Relaxed structures from a DFT study of the bcc Mo(110) / 4 atomic planes of bcc Nb(110) / bcc Mo(110) junction

They can include metastable forms and reference structures, such as a clean host or a free molecule. Learned potentials proposed many of the starting structures, and made any amorphous part.

The stack (Mo40Nb16), relaxed in r2SCAN under constraints:
56
Lattice="5.5454 0 0 -1.8485 5.2282 0 0 0 43" pbc="T T F"
Mo 0.924 1.307 6.5
Mo 3.697 1.307 6.5
Mo 0 3.921 6.5
Mo 2.773 3.921 6.5
Mo 0 0 8.696
Mo 2.773 0 8.696
Mo -0.924 2.614 8.696
Mo 1.848 2.614 8.696
Mo 0.925 1.307 10.902
Mo 3.698 1.307 10.902
Mo 0.001 3.921 10.902
Mo 2.774 3.921 10.902
Mo 0.001 0 13.102
Mo 2.773 0 13.102
Mo -0.924 2.614 13.101
Mo 1.849 2.614 13.102
Mo 0.926 1.306 15.273
Mo 3.699 1.306 15.273
Mo 0.002 3.92 15.273
Mo 2.774 3.92 15.273
Nb 0.001 0 17.552
Nb 2.774 0 17.552
Nb -0.923 2.614 17.552
Nb 1.85 2.614 17.552
Nb 0.925 1.307 20.001
Nb 3.698 1.307 20.001
Nb 0.001 3.921 20.001
Nb 2.774 3.921 20.001
Nb 0.002 0 22.449
Nb 2.774 0 22.449
Nb -0.923 2.615 22.449
Nb 1.85 2.615 22.449
Nb 0.926 1.307 24.898
Nb 3.699 1.307 24.898
Nb 0.002 3.922 24.898
Nb 2.775 3.922 24.898
Mo 0.001 0.001 27.177
Mo 2.774 0.002 27.177
Mo -0.923 2.615 27.177
Mo 1.849 2.616 27.177
Mo 0.926 1.308 29.348
Mo 3.698 1.308 29.348
Mo 0.001 3.922 29.348
Mo 2.774 3.922 29.348
Mo 0.001 0.001 31.546
Mo 2.774 0.001 31.546
Mo -0.923 2.615 31.546
Mo 1.85 2.615 31.547
Mo 0.926 1.308 33.751
Mo 3.699 1.308 33.751
Mo 0.002 3.922 33.751
Mo 2.775 3.922 33.751
Mo 0.002 0.001 35.947
Mo 2.775 0.001 35.947
Mo -0.922 2.615 35.947
Mo 1.85 2.615 35.947

One of the parted halves (Mo20Nb16), relaxed in r2SCAN with the first 8 atoms held:
36
Lattice="5.5454 0 0 -1.8485 5.2282 0 0 0 43" pbc="T T F"
Mo 0.924 1.307 6.5
Mo 3.697 1.307 6.5
Mo 0 3.921 6.5
Mo 2.773 3.921 6.5
Mo 0 0 8.696
Mo 2.773 0 8.696
Mo -0.924 2.614 8.696
Mo 1.848 2.614 8.696
Mo 0.924 1.308 10.902
Mo 3.697 1.308 10.901
Mo 0 3.922 10.901
Mo 2.773 3.922 10.902
Mo 0 0.002 13.102
Mo 2.773 0.002 13.102
Mo -0.924 2.616 13.102
Mo 1.849 2.616 13.102
Mo 0.924 1.309 15.274
Mo 3.697 1.309 15.274
Mo 0 3.923 15.274
Mo 2.772 3.923 15.273
Nb -0.001 0.003 17.552
Nb 2.772 0.003 17.552
Nb -0.925 2.617 17.552
Nb 1.848 2.617 17.552
Nb 0.924 1.311 20.008
Nb 3.697 1.31 20.008
Nb 0 3.925 20.008
Nb 2.772 3.925 20.008
Nb 0 0.004 22.446
Nb 2.773 0.004 22.445
Nb -0.924 2.618 22.445
Nb 1.849 2.618 22.445
Nb 0.924 1.312 24.809
Nb 3.697 1.311 24.81
Nb 0.001 3.925 24.809
Nb 2.773 3.926 24.81

One of the parted halves (Mo20), relaxed in r2SCAN with the first 8 atoms held:
20
Lattice="5.5454 0 0 -1.8485 5.2282 0 0 0 43" pbc="T T F"
Mo 0.926 1.308 33.751
Mo 3.699 1.308 33.751
Mo 0.002 3.922 33.751
Mo 2.775 3.922 33.751
Mo 0.002 0.001 35.947
Mo 2.775 0.001 35.947
Mo -0.922 2.615 35.947
Mo 1.85 2.615 35.947
Mo 0.002 0.001 27.259
Mo 2.775 0 27.259
Mo -0.923 2.615 27.259
Mo 1.85 2.616 27.259
Mo 0.926 1.308 29.331
Mo 3.699 1.308 29.331
Mo 0.002 3.922 29.332
Mo 2.775 3.922 29.332
Mo 2.774 0 31.55
Mo -0.922 2.614 31.55
Mo 0.002 0.001 31.551
Mo 1.851 2.615 31.551
